Relaxed surfaces of Sb2Te5O16F8 (P1)

Miller indices refer to the conventional cell with roughly a = 4.9 Å, b = 4.9 Å, c = 18.1 Å, alpha = 82.2°, beta = 97.8°, gamma = 120.0°. A slab's termination, or an adsorbate's site, needn't be the most stable one. Unless it was free, the lattice is the bulk crystal's, which may come from another functional.

A (001) slab (8 F, 16 O, 2 Sb and 5 Te atoms), relaxed in r2SCAN+rVV10 with the first 12 atoms held:
31
Lattice="4.9278 0 0 2.4221 4.2934 0 0 0 29.5129" pbc="T T F"
O 1.659 2.828 11.445
Te 2.341 1.39 12.495
O 3.038 0.038 13.604
O 5.718 1.439 13.575
O 3.176 2.674 13.621
Sb 4.831 2.811 14.55
F 4.12 1.326 15.811
O 6.222 2.923 15.83
F 3.715 3.968 15.847
Sb 7.001 4.079 17.11
O 5.511 1.163 18.037
O 5.366 4.276 18.055
F 3.918 1.598 7.109
F 6.251 2.677 7.098
F 4.158 4.159 7.104
Te 4.778 2.811 8.193
O 5.495 1.383 9.244
O 3.19 2.933 9.248
O 5.665 4.13 9.252
Te 7.241 4.251 10.333
O 1.475 0.074 11.4
O 3.924 1.273 11.408
O 2.858 2.631 18.09
Te 2.115 1.26 19.18
O 6.149 2.595 20.231
O 3.69 1.358 20.273
O 3.842 4.134 20.271
Te 4.569 2.7 21.311
F 5.214 1.362 22.4
F 3.098 2.826 22.41
F 5.429 3.914 22.394

A (001) slab (16 F, 32 O, 4 Sb and 10 Te atoms), relaxed in r2SCAN+rVV10 with the first 32 atoms held:
62
Lattice="4.9278 0 0 2.4221 4.2934 0 0 0 47.244" pbc="T T F"
Sb 4.831 2.811 14.55
F 4.12 1.326 15.811
O 6.222 2.923 15.83
F 3.715 3.968 15.847
Sb 7.001 4.079 17.11
O 5.511 1.163 18.037
O 2.835 2.63 18.082
O 5.366 4.276 18.055
Te 2.112 1.258 19.164
O 3.673 1.38 20.249
O 6.134 2.567 20.212
O 3.866 4.132 20.246
Te 4.567 2.698 21.28
F 5.195 1.363 22.363
F 3.106 2.835 22.373
F 5.429 3.898 22.357
F 1.252 0.073 24.881
F 3.579 1.124 24.871
F 1.51 2.614 24.878
Te 2.116 1.269 25.961
O 5.472 1.415 27.011
O 3.018 2.564 27.011
O 5.225 4.133 27.002
Te 4.579 2.709 28.085
O 6.151 2.849 29.142
O 3.672 4.008 29.146
O 3.932 1.286 29.177
Te 7.036 4.142 30.226
O 2.806 2.79 31.335
O 5.486 4.19 31.306
O 5.449 1.132 31.352
Sb 2.176 1.269 32.281
F 3.91 1.598 7.092
F 6.243 2.676 7.081
F 4.149 4.158 7.087
Te 4.77 2.81 8.176
O 5.487 1.381 9.225
O 3.183 2.931 9.233
O 5.658 4.132 9.233
Te 7.232 4.25 10.315
O 1.468 0.071 11.386
O 3.918 1.281 11.387
O 1.628 2.827 11.418
Te 2.34 1.39 12.477
O 3.063 0.04 13.596
O 5.708 1.417 13.57
O 3.163 2.695 13.611
F 3.868 4.08 33.55
O 3.582 1.362 33.567
F 5.998 2.45 33.583
Sb 4.351 2.539 34.855
O 5.137 1.089 35.831
O 2.7 2.713 35.805
O 5.269 3.938 35.79
Te 6.812 4.011 36.924
O 3.5 1.053 37.98
O 6.115 2.593 38.016
O 3.46 4.108 38.016
Te 1.917 1.157 39.054
F 2.775 2.372 40.138
F 4.982 4.113 40.143
F 5.373 1.282 40.153
